Relaxed surfaces of CaMgAl3 (I-4m2)

Miller indices refer to the conventional cell with roughly a = 4.4 Å, c = 11.8 Å. A slab's termination, or an adsorbate's site, needn't be the most stable one. Unless it was free, the lattice is the bulk crystal's, which may come from another functional.

A (112) slab (12 Al, 4 Ca and 4 Mg atoms), relaxed in RPBE:
20
Lattice="6.2291 0 0 0 6.7135 0 0 0 24.4943" pbc="T T F"
Al 0.025 4.037 7.587
Mg 1.742 1.869 7.841
Al 4.684 1.978 8.171
Ca 3.142 5.21 8.225
Al 0.008 6.448 8.523
Al 3.033 2.684 10.268
Al 1.516 0.463 10.795
Mg 4.655 0.456 10.793
Ca 6.168 3.84 10.915
Al 3.058 4.979 11.511
Al 6.173 1.224 12.983
Ca 3.053 2.362 13.579
Mg 1.541 5.747 13.702
Al 4.631 5.739 13.7
Al 6.148 3.519 14.227
Al 3.122 6.468 15.971
Ca 0.028 0.992 16.269
Al 1.57 4.225 16.324
Mg 4.857 4.333 16.653
Al 3.139 2.165 16.908

A (112) slab with O added as an adsorbate (12 Al, 4 Ca, 4 Mg and 1 O atoms), relaxed in RPBE with the first 10 atoms held:
21
Lattice="6.2291 0 0 0 6.7135 0 0 0 24.4943" pbc="T T F"
Al 0.025 4.037 6.337
Mg 1.742 1.869 6.591
Al 4.684 1.978 6.921
Ca 3.142 5.21 6.975
Al 0.008 6.448 7.273
Al 3.033 2.684 9.018
Al 1.516 0.463 9.545
Mg 4.655 0.456 9.543
Ca 6.168 3.84 9.665
Al 3.058 4.979 10.261
Al 6.153 1.21 11.769
Ca 3.044 2.332 12.278
Al 4.623 5.71 12.423
Mg 1.55 5.747 12.472
Al 6.171 3.514 12.972
Al 3.163 6.283 14.761
Al 1.608 4.147 14.99
Ca 6.159 1.049 15.224
Mg 5.006 4.265 15.6
Al 3.081 2.029 15.739
O 4.71 2.429 16.262

A (112) slab with O added as an adsorbate (12 Al, 4 Ca, 4 Mg and 1 O atoms), relaxed in RPBE with the first 10 atoms held:
21
Lattice="6.2291 0 0 0 6.7135 0 0 0 24.4943" pbc="T T F"
Al 0.025 4.037 6.337
Mg 1.742 1.869 6.591
Al 4.684 1.978 6.921
Ca 3.142 5.21 6.975
Al 0.008 6.448 7.273
Al 3.033 2.684 9.018
Al 1.516 0.463 9.545
Mg 4.655 0.456 9.543
Ca 6.168 3.84 9.665
Al 3.058 4.979 10.261
Al 6.152 1.213 11.76
Ca 3.059 2.339 12.303
Mg 1.527 5.725 12.434
Al 4.615 5.716 12.445
Al 6.155 3.505 12.971
Al 3.097 6.384 14.704
Al 1.445 4.211 15.135
Ca 0.108 1.089 15.17
Mg 4.793 4.338 15.317
Al 3.217 2.06 15.832
O 1.55 2.656 16.132
